Relaxed point defects in ZnAl4P2Se4 (C222)

Each is one defect in a periodic cell, named by the atoms that it adds and removes. Nearby atoms may have rearranged, and its site needn't be the most stable one. Unless it was free, the lattice is the bulk crystal's, which may come from another functional.

Al in place of one Se atom (Al21P10Se19Zn5, charge +2, atomic moments summing to 0.3 μB), loosely relaxed in r2SCAN:
55
Lattice="2.7334 -8.3785 5.4698 -2.7334 -8.3785 -5.4698 10.9336 0 -5.4698" pbc="T T T"
Al 8.165 -11.176 -8.218
Al 8.245 -5.689 -8.103
Se 9.626 -9.665 -6.95
Se 4.173 -9.736 -6.916
Se 6.68 -7.031 -6.884
P 6.839 -12.538 -6.829
P 9.557 -4.164 -6.844
Zn 2.751 -8.301 -5.551
Al 8.191 -13.916 -5.451
Al 5.456 -11.175 -5.466
Al 5.434 -5.532 -5.464
Al 8.125 -2.829 -5.482
Zn 8.142 -8.322 -5.427
Al 10.87 -5.477 -5.416
Se 6.889 -15.362 -4.055
P 9.659 -12.65 -4.095
P 4.049 -12.519 -4.114
Se 1.198 -9.625 -4.058
P 6.807 -4.183 -4.087
Se 6.809 -9.797 -4.02
Se 4.148 -6.987 -4.026
Se 9.636 -6.976 -4.021
Se 9.414 -1.357 -4.005
Al -0.453 -7.527 -3.226
Al 5.456 -13.9 -2.785
Al 2.774 -5.46 -2.798
Al 5.455 -2.773 -2.757
Al 2.706 -11.199 -2.687
Al 8.264 -11.244 -2.748
Al 8.191 -5.53 -2.72
Se 4.025 -15.411 -1.558
Se 4.173 -9.715 -1.506
Se 9.643 -9.74 -1.459
Se 6.735 -6.977 -1.467
Se 1.253 -6.915 -1.478
Se 1.441 -1.353 -1.534
P 6.835 -12.564 -1.405
Se 12.229 -6.958 -1.445
P 4.092 -4.13 -1.371
P 1.382 -12.634 -1.332
Zn 13.353 -8.717 -0.301
Al 5.49 -11.17 -0.062
Al 2.846 -14.05 0.01
Al 0.03 -11.231 -0.007
Zn 2.755 -8.475 0.001
Zn 8.181 -8.354 -0.035
Al 5.46 -5.528 -0.034
Al 2.677 -2.795 -0.037
P 4.108 -12.535 1.318
Se 1.254 -9.733 1.421
Se 6.741 -9.731 1.405
Se 4.125 -6.978 1.363
P 1.366 -4.143 1.384
Al 2.705 -11.214 2.671
Al 2.747 -5.551 2.711

Al in place of one Se atom (Al21P10Se19Zn5, charge +4, atomic moments summing to 0.3 μB), relaxed in r2SCAN:
55
Lattice="2.7334 -8.3785 5.4698 -2.7334 -8.3785 -5.4698 10.9336 0 -5.4698" pbc="T T T"
Al 8.111 -11.248 -8.29
Al 7.88 -5.266 -7.916
Se 4.149 -9.741 -6.951
Se 6.672 -7.011 -6.938
P 6.822 -12.549 -6.84
Se 9.537 -9.774 -6.846
P 9.561 -4.135 -6.826
Zn 2.832 -8.214 -5.618
Al 8.146 -13.943 -5.47
Al 5.448 -11.163 -5.5
Al 5.414 -5.508 -5.463
Zn 8.086 -8.227 -5.36
Al 10.813 -5.531 -5.407
Al 8.109 -2.782 -5.449
P 4.067 -12.532 -4.151
Se 1.33 -9.743 -4.168
P 9.527 -12.527 -4.147
P 6.807 -4.187 -4.096
Se 6.901 -15.395 -4.042
Se 6.729 -9.727 -4.043
Se 4.198 -7.02 -4.029
Se 9.64 -7.011 -3.971
Se 9.419 -1.328 -3.992
Al -0.132 -8.309 -2.853
Al 5.482 -13.897 -2.837
Al 2.798 -5.517 -2.826
Al 5.43 -2.793 -2.776
Al 2.792 -11.183 -2.724
Al 8.172 -11.134 -2.735
Al 8.164 -5.541 -2.712
Se 3.993 -15.398 -1.571
Se 4.207 -9.713 -1.488
Se 9.644 -9.715 -1.465
Se 6.731 -7.007 -1.472
Se 1.454 -1.349 -1.543
P 6.815 -12.557 -1.414
P 1.335 -12.53 -1.426
Se 1.314 -6.966 -1.411
Se 12.257 -6.949 -1.417
P 4.083 -4.178 -1.387
Al 3.043 -13.661 -0.344
Zn 13.375 -8.721 -0.292
Al 2.629 -2.871 -0.101
Al 5.516 -11.153 -0.038
Zn 8.177 -8.359 -0.032
Al 5.467 -5.557 -0.044
Al 0.081 -11.207 0.063
Zn 2.82 -8.497 0.054
P 1.348 -4.199 1.348
P 4.109 -12.541 1.351
Se 6.732 -9.713 1.427
Se 4.167 -6.996 1.397
Se 1.259 -9.696 1.468
Al 2.701 -11.185 2.676
Al 2.739 -5.585 2.681

Al in place of one Se atom (Al21P10Se19Zn5, charge -2, atomic moments summing to 0.3 μB), loosely relaxed in r2SCAN:
55
Lattice="2.7334 -8.3785 5.4698 -2.7334 -8.3785 -5.4698 10.9336 0 -5.4698" pbc="T T T"
Al 8.171 -11.177 -8.214
Al 8.327 -5.692 -8.202
Se 4.15 -9.764 -6.883
Se 9.633 -9.776 -6.882
P 6.857 -12.578 -6.829
Se 6.677 -6.973 -6.837
P 9.52 -4.148 -6.809
Al 8.289 -13.928 -5.475
Al 5.478 -11.205 -5.474
Zn 2.663 -8.33 -5.506
Zn 8.163 -8.345 -5.492
Al 10.884 -5.491 -5.456
Al 5.417 -5.548 -5.435
Al 8.174 -2.82 -5.441
Zn -2.493 -8.406 -5.247
P 4.109 -12.563 -4.11
Se 1.28 -9.772 -4.055
P 6.792 -4.187 -4.07
Se 6.962 -15.346 -4.049
P 9.611 -12.604 -4.045
Se 6.771 -9.771 -4.027
Se 4.097 -6.985 -4.012
Se 9.629 -6.984 -4.018
Se 9.434 -1.404 -4.009
Al -0.997 -7.293 -3.748
Al 5.501 -13.927 -2.756
Al 2.667 -5.508 -2.768
Al 2.719 -11.219 -2.738
Al 8.239 -11.219 -2.747
Al 8.197 -5.537 -2.726
Al 5.441 -2.808 -2.719
Se 4.064 -15.361 -1.546
Se 4.159 -9.728 -1.469
Se 1.407 -1.442 -1.499
P 1.403 -12.595 -1.371
P 6.835 -12.539 -1.374
Se 9.637 -9.742 -1.437
Se 1.239 -6.956 -1.435
Se 6.762 -6.988 -1.435
Se 12.313 -7.017 -1.381
P 4.075 -4.195 -1.373
Al 0.011 -11.27 0.009
Al 5.464 -11.164 -0.013
Zn 2.709 -8.368 -0.009
Zn 8.242 -8.341 0.01
Al 5.458 -5.54 -0.004
Al 2.686 -2.824 -0.027
Al 2.716 -14.06 0.097
P 4.108 -12.525 1.306
Se 1.278 -9.768 1.419
Se 6.785 -9.725 1.42
Se 4.165 -6.982 1.421
P 1.36 -4.183 1.397
Al 2.71 -11.25 2.705
Al 2.737 -5.554 2.77

Al in place of one Zn atom (Al21P10Se20Zn4, charge +1), relaxed in r2SCAN:
55
Lattice="2.7334 -8.3785 5.4698 -2.7334 -8.3785 -5.4698 10.9336 0 -5.4698" pbc="T T T"
Al 8.235 -11.205 -8.179
Al 8.165 -5.562 -8.189
Se 4.193 -9.757 -6.92
Se 9.652 -9.745 -6.905
Se 6.752 -7.006 -6.9
P 9.562 -4.196 -6.852
Al 5.469 -11.206 -5.469
Zn 2.759 -8.378 -5.47
Zn 8.205 -8.376 -5.451
Al 5.459 -5.55 -5.463
Al 8.172 -2.835 -5.501
Al 8.179 -13.924 -5.444
P 4.102 -12.57 -4.097
P 9.563 -12.567 -4.093
Se -1.314 -7.039 -4.055
P 1.361 -4.187 -4.092
P 6.836 -4.18 -4.096
Se 9.523 -1.351 -4.058
Se 6.904 -15.388 -4.033
Se 6.752 -9.752 -4.032
Se 1.301 -9.748 -4.029
Se 4.178 -6.993 -4.016
Se 9.66 -6.995 -4.019
Al 5.466 -13.94 -2.735
Al 2.746 -11.194 -2.738
Al 8.185 -11.192 -2.737
Al 2.729 -5.559 -2.731
Al 8.201 -5.559 -2.743
Al 5.468 -2.809 -2.737
Se 1.273 -6.999 -1.455
Se 6.753 -6.992 -1.453
Se 4.026 -15.389 -1.439
P 1.371 -12.567 -1.376
P 6.833 -12.571 -1.375
Se 4.178 -9.75 -1.444
Se 9.635 -9.749 -1.445
Se 12.248 -7.036 -1.42
P 4.095 -4.178 -1.378
P 9.575 -4.191 -1.382
Se 1.41 -1.352 -1.414
Al 2.755 -13.923 -0.027
Al -0.001 -11.208 -0.002
Al 5.465 -11.203 -0.009
Zn 2.728 -8.375 -0.021
Zn 8.175 -8.379 -0.004
Al -0.001 -5.559 -0.004
Al 5.471 -5.546 -0.01
Al 2.76 -2.836 0.03
Se 6.743 -9.759 1.446
Se 1.282 -9.747 1.43
Se 4.183 -7.006 1.428
P 1.368 -4.198 1.379
Al 2.697 -11.206 2.704
Al 2.77 -5.559 2.713
Al 2.732 -8.379 5.468

One Zn vacancy (Al40P20Se40Zn9, charge -2), relaxed in r2SCAN:
109
Lattice="-2.7334 -8.3785 -10.9395 -2.7334 8.3785 -10.9395 10.9336 0 -10.9395" pbc="T T T"
Se 4.037 1.405 -28.805
Zn 5.465 -0.001 -27.388
P 6.84 -4.183 -25.973
Se 4.024 -1.379 -25.928
Se 1.437 1.395 -25.916
Se 6.902 1.378 -25.927
Al 5.459 -2.823 -24.626
Al 5.477 2.82 -24.613
Se 1.42 -1.381 -23.312
Se 6.899 -1.383 -23.317
Se -1.459 1.405 -23.306
Se 4.02 1.38 -23.322
P 6.833 4.177 -23.258
P 4.099 -4.177 -23.249
Al 5.531 -5.566 -21.937
Al 2.73 -2.827 -21.887
Zn -0.044 0.001 -21.878
Zn 5.467 0.007 -21.881
Al 2.729 2.825 -21.875
Al 5.532 5.563 -21.822
P 1.368 -4.19 -20.506
P 6.831 -4.178 -20.5
Se -1.46 -1.407 -20.456
Se -4.088 1.382 -20.508
P 4.099 4.176 -20.512
Se 6.821 6.994 -20.507
Se 4.023 -1.379 -20.443
Se 1.425 1.379 -20.446
Se 6.905 1.381 -20.438
Al 2.747 -5.56 -19.158
Al 8.259 -5.578 -19.209
Al -0.018 -2.824 -19.161
Al 8.139 5.574 -19.207
Al 5.477 -2.819 -19.149
Al -0.012 2.827 -19.15
Al 5.464 2.825 -19.139
Al 2.747 5.55 -19.149
Se -4.044 -1.398 -17.873
Se -1.446 1.373 -17.865
Se 4.177 6.998 -17.852
P -1.372 -4.189 -17.786
P 4.104 -4.187 -17.788
Se 1.43 -1.396 -17.845
Se 6.905 -1.383 -17.829
Se 4.018 1.38 -17.847
P 1.365 4.191 -17.786
P 6.843 4.173 -17.78
Al -0.017 -5.549 -16.399
Al 5.484 -5.549 -16.42
Al -2.759 -2.824 -16.427
Al 2.733 -2.839 -16.409
Al 8.225 -2.824 -16.393
Zn -0.003 0.016 -16.417
Zn 5.471 0.016 -16.402
Al -2.736 2.829 -16.426
Al 2.734 2.835 -16.41
Al 8.204 2.829 -16.394
Al -0.006 5.541 -16.396
Al 5.473 5.541 -16.424
Zn 2.733 8.371 -16.409
P 1.362 -4.187 -15.031
P 6.839 -4.189 -15.033
Se -1.439 -1.383 -14.989
Se 4.036 -1.395 -14.974
Se 1.452 1.38 -14.972
Se 6.915 1.374 -14.955
P -1.375 4.172 -15.04
P 4.103 4.191 -15.033
Se 1.288 6.998 -14.967
Se 9.51 -1.399 -14.945
Al 2.721 -5.56 -13.661
Al -0.011 -2.82 -13.67
Al 5.484 -2.824 -13.658
Al 0.004 2.824 -13.68
Al 5.48 2.827 -13.669
Al 2.72 5.55 -13.67
Al -2.792 -5.577 -13.61
Al -2.672 5.573 -13.612
Se 1.442 -1.38 -12.375
Se 6.926 -1.406 -12.363
Se -1.437 1.381 -12.381
Se 4.043 1.379 -12.373
P -1.365 -4.179 -12.318
P 4.099 -4.19 -12.313
Se 9.557 1.383 -12.31
P 1.369 4.175 -12.307
Se -1.354 6.992 -12.312
Al -0.064 5.562 -10.997
Al -0.064 -5.566 -10.882
Al -2.734 -2.839 -10.94
Al 2.737 -2.827 -10.932
Zn 0 0.007 -10.937
Zn 5.511 0 -10.94
Al -2.733 2.838 -10.94
Al 2.739 2.825 -10.945
P 1.368 -4.178 -9.57
P -1.365 4.176 -9.56
Se -1.432 -1.383 -9.501
Se 4.046 -1.381 -9.507
Se 1.449 1.38 -9.497
Se 6.927 1.405 -9.512
Al 0.008 -2.824 -8.193
Al -0.009 2.82 -8.206
Se 1.442 -1.38 -6.891
Se -1.433 1.377 -6.891
Se 4.032 1.395 -6.903
P -1.373 -4.183 -6.846
Zn 0.002 -0.001 -5.429
Se 1.431 1.405 -4.013
